Crystal record: Hf4Pd (I4/mmm)

The starting structure is a guess, made by putting other elements into another crystal's structure, and relaxing or resizing it with learned potentials.

VASP relaxed the cell in r2SCAN, with PBE PAW potentials (Pd, Hf_pv), a 450 eV cutoff, Gaussian smearing of 0.1 eV. That geometry also served for MVS (VASP). A copy was also relaxed with PBEsol (Quantum ESPRESSO) and the machine-learned potential MACE-MPA-0.

Computing times, on virtual CPUs of a shared Intel Xeon server
Method | k-points | One run
r2SCAN (VASP) | 11×11×11 | not given
PBEsol (Quantum ESPRESSO) | 11×11×11 | 1.7 min on 8 CPUs
MVS (VASP) | 11×11×11 | not given
MACE-MPA-0 | n/a | under 1 s on 1 CPU
PBEsol+DMFT (w2dynamics) | 12×12×12 | not given
One run is the wall time to compute the 5-atom cell from scratch, at fixed geometry with those k-points, plus any analysis of its bands, orbitals and charges, which differs between methods. DMFT's k-points and times are for primitive cells, which can have fewer atoms, and one run covers its bands and all the iterations of its loop.

MVS is the meta-GGA “made very simple”, a forerunner of SCAN. The density of states is a broadened average over interpolated bands, and can be 20% or more from the value at the Fermi level itself.

Formation energy (eV/atom): r2SCAN gives −0.276, PBEsol gives −0.284, MACE-MPA-0 gives −0.286
Volume per atom (Å³): r2SCAN gives 20.55, PBEsol gives 19.95, MACE-MPA-0 gives 20.61
Bulk modulus (GPa): MACE-MPA-0 gives 122
Density of states at E_F (states/eV per atom): r2SCAN gives 0.90, PBEsol gives 1.03, MVS gives 0.79

It has no band gap in r2SCAN, and the states at the Fermi level are mainly Hf d and Hf p. Dynamical mean-field theory (PBEsol+DMFT in w2dynamics; U = 5.1 eV and J = 0.7 eV on Pd d) describes the paramagnet at 600 K. Such results depend on U and J. The paramagnet is a Fermi liquid. It has a mass enhancement of 1.0 and no large unscreened d moment.

At 0 K, MACE-MPA-0 finds no imaginary vibration in a supercell of 80 atoms.

The crystal is tetragonal (I4/mmm). Its primitive cell in extended XYZ format, in Å:
5
Lattice="0 -3.2013 0 -3.2013 0 0 1.6006 -1.6006 -10.0249" pbc="T T T"
Pd 0 0 0
Hf -1.601 -1.601 -6.171
Hf 0 -3.201 -3.854
Hf -1.601 -1.601 -1.767
Hf 0 -3.201 -8.258